Relaxed surfaces of V2O5 (P6/mmm)

Miller indices refer to the conventional cell with roughly a = 6.1 Å, c = 3.6 Å. A slab's termination, or an adsorbate's site, needn't be the most stable one. Unless it was free, the lattice is the bulk crystal's, which may come from another functional.

A (10-11) slab (20 O and 8 V atoms), relaxed in r2SCAN with the first 11 atoms held:
28
Lattice="6.1174 0 0 3.0587 6.4191 0 0 0 27.5232" pbc="T T F"
V 6.117 4.962 11.767
O 4.588 4.233 12.266
O 7.647 4.233 12.266
V 3.059 3.504 12.764
O 6.117 5.985 13.263
O 3.059 2.047 13.762
O 3.059 4.528 14.26
V 3.059 0.589 14.759
O 4.588 6.28 15.257
O 7.647 6.28 15.257
V 3.059 5.551 15.756
O 6.117 3.582 7.713
O 1.581 1.653 8.945
O 4.537 1.653 8.945
V 6.117 2.624 8.962
V 3.059 1.398 9.817
O 6.117 3.57 10.341
O 6.117 6.202 10.508
O 3.059 2.425 11.09
O 3.059 1.612 16.278
O 3.059 4.176 16.896
O 6.117 0.279 16.984
V 3.059 2.611 17.651
O 1.625 2.3 18.489
O 4.492 2.3 18.489
V 6.117 1.607 19.192
O 3.059 6.411 19.37
O 6.117 2.154 20.68

A (10-11) slab (20 O and 8 V atoms), relaxed in r2SCAN with the first 11 atoms held:
28
Lattice="6.1174 0 0 3.0587 6.4191 0 0 0 27.5232" pbc="T T F"
V 6.117 4.962 11.767
O 4.588 4.233 12.266
O 7.647 4.233 12.266
V 3.059 3.504 12.764
O 6.117 5.985 13.263
O 3.059 2.047 13.762
O 3.059 4.528 14.26
V 3.059 0.589 14.759
O 4.588 6.28 15.257
O 7.647 6.28 15.257
V 3.059 5.551 15.756
O 6.117 3.583 7.712
O 1.581 1.655 8.945
O 4.536 1.655 8.945
V 6.117 2.625 8.962
V 3.059 1.399 9.817
O 6.117 3.571 10.342
O 6.117 6.201 10.506
O 3.059 2.425 11.092
O 3.059 1.604 16.282
O 3.059 4.171 16.892
O 6.117 0.269 16.984
V 3.059 2.61 17.651
O 1.626 2.307 18.493
O 4.491 2.307 18.493
V 6.117 1.648 19.22
O 6.117 0.045 19.453
O 6.117 2.248 20.691

A (10-10) slab (30 O and 12 V atoms), relaxed in r2SCAN with the first 16 atoms held:
42
Lattice="3.6247 0 0 0 12.2348 0 0 0 30.4535" pbc="T T F"
O 0 0 12.578
O 0 6.117 12.578
V 0 0 14.344
O 1.812 0 14.344
V 0 6.117 14.344
O 1.812 6.117 14.344
O 0 1.529 15.227
O 0 4.588 15.227
O 0 7.647 15.227
O 0 10.705 15.227
V 0 3.059 16.11
O 1.812 3.059 16.11
V 0 9.176 16.11
O 1.812 9.176 16.11
O 0 3.059 17.876
O 0 9.176 17.876
O 1.812 9.18 7.855
O 0 3.064 8.156
V 0 9.183 8.475
O 0 10.513 9.444
O 0 7.861 9.454
V 0 3.067 9.712
O 0 1.139 10.095
O 0 4.995 10.09
O 1.812 3.067 10.173
V 0 6.452 10.841
V 0 11.912 10.838
O 1.812 6.831 10.89
O 1.812 11.534 10.885
O 1.812 2.345 19.564
V 0 2.724 19.612
V 0 9.499 19.615
O 1.812 9.877 19.568
O 1.812 6.109 20.281
O 0 4.181 20.364
O 0 8.037 20.358
V 0 6.109 20.742
O 0 1.316 21
O 0 10.898 21.01
V 0 12.228 21.978
O 0 6.112 22.298
O 1.812 12.231 22.599

A (20-21) slab (25 O and 10 V atoms), relaxed in r2SCAN with the first 18 atoms held:
35
Lattice="6.1174 0 0 3.0587 8.9789 0 0 0 27.0356" pbc="T T F"
O 3.059 0 11.201
O 1.529 4.489 11.201
O 4.588 4.489 11.201
O 6.117 6.474 11.557
V 3.059 3.968 11.914
V 6.117 7.937 12.627
O 3.059 5.432 12.983
O 3.059 2.926 13.34
O 4.588 7.416 13.34
O 7.647 7.416 13.34
O 3.059 0.421 13.696
V 3.059 6.895 14.052
V 3.059 1.885 14.765
O 3.059 8.358 15.122
O 1.529 1.364 15.478
O 4.588 1.364 15.478
O 3.059 5.853 15.478
O 3.059 3.348 15.835
O 6.117 2.534 7.051
V 6.117 2.569 8.615
O 6.117 8.756 8.614
O 6.117 4.411 9.038
O 1.452 1.758 9.209
O 4.665 1.758 9.209
V 3.059 0.97 9.645
V 6.117 5.003 10.684
O 3.059 2.623 10.937
V 6.117 0.806 16.222
V 3.059 4.731 16.765
O 6.117 2.684 16.958
O 6.117 0.097 17.63
O 4.509 4.87 17.677
O 7.725 4.87 17.677
V 6.117 3.976 17.99
O 6.117 3.451 19.471
